Relaxed structures: Pca21 Bi2MoO6(100) on Fd-3m Ge(110)

1 cell of Bi2MoO6(100) on 4 of Ge(110), with [001] along [001]; the film is strained by +3.4% and −1.1% in the plane and +0.5% along its normal. The learned potential PET-MAD placed the film on the substrate, for up to three pairs of terminations. DFT then relaxed up to 6 Å on each side of the interface, with the rest of the substrate held and the rest of the film rigid, and the same atoms of each slab alone.

The strained slab of Pca21 Bi2MoO6(100) alone (28 Bi, 14 Mo and 84 O atoms), relaxed in r2SCAN+rVV10:
126
Lattice="0 5.658 0 -16.0032 0 0 0 0 34.56" pbc="T T F"
O -7.421 2.273 6.848
O -5.625 0.109 6.877
Mo -6.086 1.541 7.738
Bi -8.657 4.231 7.758
O -4.569 2.483 7.975
Bi -3.312 4.579 7.955
O -9.893 2.976 8.844
O -2.054 0.326 8.986
O -6.89 3.748 8.984
O -2.111 3.284 9.1
O -9.645 5.593 9.079
O -6.7 0.891 9.307
O -14.292 0.085 9.464
O -12.607 2.304 9.643
O -4.509 5.095 9.669
Bi -11.252 4.235 10.114
Bi -3.135 1.686 10.253
Mo -14.022 1.513 10.396
Bi -8.892 1.458 10.442
Bi -0.779 4.507 10.433
Mo -6.169 4.606 10.419
O -15.666 2.253 10.52
O -7.761 5.082 11.085
O -5.659 3.268 11.413
O -13.656 3.65 11.642
O -2 0.427 11.684
O -10.21 3.19 11.654
O -10.248 0.294 11.776
O -2.014 3.229 11.794
O -5.59 0.384 12.031
O -13.588 0.849 12.017
O -7.691 2.132 12.708
O -15.757 5.101 12.732
Bi -0.744 1.551 13.048
Bi -8.956 4.42 13.042
Mo -14.03 4.515 13.098
Mo -6.008 1.678 13.192
Bi -11.389 1.48 13.27
Bi -3.247 4.366 13.26
O -4.267 2.244 13.47
O -12.311 4.98 13.561
O -14.376 3.202 14.244
O -6.304 3.691 14.314
O -1.994 0.419 14.463
O -9.998 3.174 14.457
O -9.993 0.343 14.594
O -1.99 3.247 14.59
O -6.305 0.863 14.742
O -14.371 0.371 14.814
O -12.304 2.146 15.495
O -4.26 5.067 15.586
Bi -3.264 1.585 15.786
Bi -11.259 4.353 15.778
Mo -14.03 1.675 15.948
Mo -6.005 4.515 15.854
Bi -8.766 1.538 16.034
Bi -0.772 4.435 16.02
O -15.769 2.228 16.259
O -7.741 4.966 16.291
O -5.735 3.18 16.966
O -13.719 3.651 17.089
O -2.048 0.409 17.215
O -10.039 3.158 17.213
O -10.039 0.329 17.346
O -2.047 3.241 17.338
O -13.716 0.825 17.468
O -5.738 0.351 17.591
O -7.747 2.126 18.266
O -15.772 5.054 18.294
Bi -0.776 1.607 18.534
Bi -8.773 4.374 18.526
Mo -14.033 4.504 18.608
Mo -6.01 1.686 18.702
Bi -11.256 1.528 18.779
Bi -3.261 4.414 18.768
O -4.267 2.244 18.971
O -12.311 4.98 19.062
O -14.376 3.202 19.745
O -6.304 3.691 19.815
O -1.994 0.419 19.965
O -9.998 3.174 19.959
O -9.993 0.343 20.095
O -1.99 3.247 20.091
O -6.305 0.863 20.244
O -14.371 0.371 20.316
O -12.304 2.146 20.997
O -4.26 5.067 21.087
Bi -3.264 1.585 21.288
Bi -11.259 4.353 21.28
Mo -6.005 4.515 21.355
Bi -8.909 1.59 21.534
Mo -14.008 1.687 21.456
Bi -0.736 4.409 21.518
O -7.691 4.971 21.847
O -15.738 2.284 21.851
O -5.592 3.225 22.524
O -13.55 3.693 22.524
O -2.019 0.424 22.743
O -10.17 3.134 22.76
O -10.166 0.365 22.905
O -13.631 0.833 22.925
O -2.007 3.268 22.862
O -5.653 0.453 23.111
O -7.752 2.248 23.475
O -15.67 5.092 23.948
Bi -0.753 1.685 24.095
Mo -6.146 1.778 24.127
Bi -8.856 4.284 24.139
Mo -14.01 4.365 24.119
Bi -3.131 4.531 24.303
Bi -11.241 1.382 24.461
O -4.482 2.24 24.88
O -12.6 5.144 24.905
O -14.296 2.943 25.059
O -6.659 3.694 25.247
O -2.093 0.464 25.442
O -9.64 2.765 25.474
O -6.881 0.904 25.555
O -2.032 3.176 25.568
O -9.875 0.146 25.729
Bi -3.274 1.769 26.593
O -4.546 5.282 26.599
Bi -8.614 1.416 26.792
Mo -6.066 4.351 26.826
O -5.634 2.922 27.704
O -7.407 5.095 27.7
